Relaxed structures from a DFT study of these cases:
- bulk wurtzite AlN; stress-free
- bulk bcc V; stress-free
- a shorted capacitor of wurtzite AlN (0001) between V(110) electrodes; 8 cation planes thick, bcc V strained to fit the film, abrupt single-domain model

They can include metastable forms, forms that only their symmetry keeps from distorting, and reference structures, such as a clean host or a free molecule. Many lattices were held, and may come from another functional. Learned potentials proposed many of the starting structures, and made any amorphous part.

A periodic stack of film and electrode (64 Al, 64 N and 55 V atoms), relaxed in r2SCAN+rVV10 with its third lattice vector free:
183
Lattice="6.2013 0 0 0 10.741 0 0.7632 3.5029 31.1782" pbc="T T T"
Al 3.145 0.064 0.008
Al 4.631 2.75 0.039
N 3.123 5.471 1.849
N 6.219 10.828 1.835
N 4.666 2.745 1.899
N 1.546 2.766 1.864
N 6.206 5.443 1.864
N 1.563 8.153 1.873
N 4.68 8.152 1.856
N 3.132 10.822 1.878
Al 3.104 3.673 2.444
Al 1.564 6.345 2.448
Al 1.57 0.985 2.465
Al 4.677 0.969 2.494
Al 6.212 3.661 2.48
Al 4.667 6.35 2.462
Al 3.121 9.031 2.477
Al 6.223 9.045 2.475
N 3.114 3.663 4.343
N 1.565 6.348 4.344
N 1.569 0.973 4.353
N 4.673 0.97 4.371
N 6.216 3.662 4.364
N 4.669 6.353 4.352
N 3.121 9.031 4.36
N 6.219 9.039 4.359
Al 1.568 2.768 4.958
Al 4.663 2.769 4.96
Al 3.116 5.452 4.95
Al 6.219 5.454 4.957
Al 1.568 8.133 4.959
Al 4.671 8.137 4.966
Al 3.118 10.82 4.968
Al 6.224 10.823 4.976
N 1.57 2.764 6.847
N 4.667 2.765 6.848
N 3.119 5.449 6.842
N 6.22 5.451 6.846
N 1.569 8.135 6.847
N 4.671 8.136 6.851
N 3.119 10.82 6.853
N 6.222 10.821 6.858
Al 1.571 0.977 7.461
Al 4.67 0.976 7.458
Al 3.118 3.66 7.454
Al 6.219 3.659 7.45
Al 1.569 6.343 7.451
Al 4.668 6.343 7.451
Al 3.119 9.03 7.456
Al 6.221 9.029 7.458
N 3.121 3.657 9.341
N 6.221 3.656 9.339
N 1.571 6.342 9.338
N 4.67 6.342 9.338
N 3.121 9.029 9.342
N 6.222 9.029 9.342
N 1.572 11.715 9.346
N 4.672 11.715 9.344
Al 4.672 2.763 9.95
Al 3.121 5.447 9.945
Al 6.221 5.446 9.942
Al 1.571 8.132 9.943
Al 4.672 8.132 9.944
Al 3.122 10.82 9.95
Al 6.223 10.82 9.949
Al 1.57 2.764 9.95
N 1.571 2.762 11.837
N 4.673 2.762 11.838
N 3.121 5.445 11.831
N 6.221 5.445 11.829
N 1.572 8.132 11.828
N 4.674 8.132 11.83
N 3.124 10.819 11.836
N 6.224 10.82 11.835
Al 3.122 3.655 12.444
Al 6.223 3.657 12.445
Al 1.57 6.341 12.43
Al 4.672 6.341 12.434
Al 3.122 9.027 12.432
Al 6.225 9.03 12.434
Al 1.574 11.713 12.444
Al 4.675 11.713 12.446
N 3.12 3.655 14.332
N 6.223 3.66 14.335
N 1.565 6.343 14.314
N 4.667 6.345 14.32
N 3.119 9.026 14.316
N 6.226 9.034 14.321
N 1.577 11.713 14.332
N 4.677 11.714 14.334
Al 1.57 2.76 14.942
Al 4.672 2.764 14.946
Al 3.113 5.45 14.922
Al 6.218 5.455 14.929
Al 1.57 8.13 14.919
Al 4.674 8.14 14.916
Al 3.127 10.812 14.934
Al 6.228 10.822 14.941
N 1.56 2.757 16.838
N 4.668 2.766 16.836
N 3.102 5.454 16.808
N 6.211 5.465 16.821
N 1.572 8.123 16.81
N 4.683 8.145 16.798
N 3.136 10.798 16.821
N 6.236 10.824 16.834
Al 3.128 8.992 17.448
Al 3.104 3.657 17.462
Al 6.209 3.691 17.475
Al 1.559 6.349 17.469
Al 4.655 6.361 17.45
Al 6.241 9.034 17.453
Al 1.595 11.695 17.467
Al 4.68 11.7 17.493
V 1.255 8.048 19.898
V 6.6 10.798 19.927
V 1.903 4.865 20.037
V 5.886 5.989 19.968
V 3.484 6.786 20.025
V 4.97 8.741 19.959
V 2.81 10.099 19.973
V 2.303 12.847 20.022
V 4.172 4.047 20.069
V 6.316 2.948 20.172
V 4.466 11.951 20.239
V 1.537 6.478 22.12
V 5.459 7.453 22.08
V 3.128 8.422 22.107
V 0.853 9.392 22.085
V 2.074 3.534 22.228
V 6.075 4.521 22.201
V 3.815 5.503 22.175
V 4.774 10.333 22.18
V 2.525 11.343 22.201
V 6.507 12.278 22.235
V 4.303 2.585 22.28
V 5.784 6.013 24.293
V 3.514 6.969 24.313
V 1.236 7.953 24.27
V 5.126 8.917 24.296
V 2.837 9.891 24.323
V 6.767 10.862 24.336
V 6.253 3.055 24.416
V 4.045 4.037 24.351
V 1.804 5.019 24.368
V 4.515 11.831 24.415
V 2.271 12.818 24.371
V 1.545 6.502 26.446
V 3.204 8.452 26.429
V 2.007 3.535 26.537
V 6.028 4.532 26.517
V 3.81 5.519 26.51
V 5.51 7.476 26.464
V 0.892 9.418 26.488
V 4.804 10.392 26.502
V 2.515 11.374 26.541
V 6.466 12.332 26.57
V 4.244 13.341 26.579
V 4.018 4.215 28.575
V 1.868 5.037 28.604
V 1.282 7.8 28.558
V 5.169 9.049 28.58
V 2.766 9.811 28.63
V 4.325 11.802 28.637
V 5.9 5.893 28.659
V 3.619 7.139 28.722
V 2.176 12.946 28.725
V 6.133 13.753 28.704
V 6.711 10.998 28.827
N 5.43 4.464 30.415
N 0.816 12.56 30.45
N 2.401 4.47 30.542
N 6.908 7.132 30.521
N 5.458 9.899 30.507
N 3.866 12.538 30.543
N 2.282 9.865 30.618
N 3.876 7.151 30.679
Al 0.83 3.616 31.124
Al 2.305 6.275 31.136
Al 6.952 8.936 31.146
Al 3.873 8.977 31.109
Al 2.34 11.63 31.17
Al 5.44 11.675 31.158
